Relaxed crystal structures

NaNi3O6 (C2/m), relaxed in r2SCAN+U:
{"group": "C2/m", "cell": {"a": 14.644, "b": 2.792, "c": 5.728, "beta": 107.17}, "sites": [["Ni", "2a", 0, 0, 0], ["Ni", "4i", 0.6675, 0, -0.0084], ["Na", "2d", 0, 0.5, 0.5], ["O", "4i", 0.5782, 0, 0.1668], ["O", "4i", 0.9025, 0, 0.1962], ["O", "4i", 0.2394, 0, 0.1701]]}

NaNi3O6 (C2/m), relaxed in r2SCAN+U:
{"group": "C2/m", "cell": {"a": 4.877, "b": 8.288, "c": 5.684, "beta": 89.8}, "sites": [["Na", "2a", 0, 0, 0], ["Ni", "2c", 0, 0, 0.5], ["Ni", "4h", 0, 0.3345, 0.5], ["O", "4i", 0.6409, 0, 0.6796], ["O", "8j", 0.1693, 0.1673, 0.6687]]}

Na2Ni5CoO12 (P2/m), relaxed in r2SCAN+U:
{"group": "P2/m", "cell": {"a": 4.859, "b": 8.313, "c": 5.874, "beta": 106.9}, "sites": [["Na", "1a", 0, 0, 0], ["Na", "1e", 0.5, 0.5, 0], ["Co", "1f", 0, 0.5, 0.5], ["Ni", "1g", 0.5, 0, 0.5], ["Ni", "2k", 0, 0.1665, 0.5], ["Ni", "2l", 0.5, 0.3331, 0.5], ["O", "2m", 0.2022, 0, 0.6811], ["O", "2n", 0.7208, 0.5, 0.6714], ["O", "4o", 0.231, 0.3326, 0.6728], ["O", "4o", 0.7307, 0.1672, 0.6691]]}

Na2Ni5O10 (C2/m), relaxed in r2SCAN+U:
{"group": "C2/m", "cell": {"a": 4.94, "b": 13.873, "c": 5.855, "beta": 106.77}, "sites": [["Na", "4g", 0, 0.3837, 0], ["Ni", "4h", 0, 0.0999, 0.5], ["Ni", "4h", 0, 0.3005, 0.5], ["Ni", "2d", 0, 0.5, 0.5], ["O", "8j", 0.2007, 0.3993, 0.6821], ["O", "8j", 0.2293, 0.2001, 0.6686], ["O", "4i", 0.2335, 0, 0.6694]]}

NaNi2O4 (Pmmn), relaxed in r2SCAN+U:
{"group": "Pmmn", "origin": 2, "cell": {"a": 11.149, "b": 5.528, "c": 4.993}, "sites": [["Na", "2a", 0.25, 0.25, 0.1543], ["Na", "2b", 0.25, 0.75, 0.5575], ["Ni", "4c", 0, 0, 0], ["Ni", "4f", 0.0027, 0.25, 0.503], ["O", "4f", 0.0846, 0.25, 0.831], ["O", "4f", 0.9193, 0.25, 0.1791], ["O", "8g", 0.0943, 0.5012, 0.3619]]}

NaNi2O4 (Imma), relaxed in r2SCAN+U:
{"group": "Imma", "cell": {"a": 5.727, "b": 5.804, "c": 8.72}, "sites": [["Na", "4e", 0, 0.25, 0.8844], ["Ni", "4b", 0, 0, 0.5], ["Ni", "4c", 0.25, 0.25, 0.25], ["O", "8h", 0, 0.4577, 0.2578], ["O", "8i", 0.2871, 0.25, 0.0351]]}
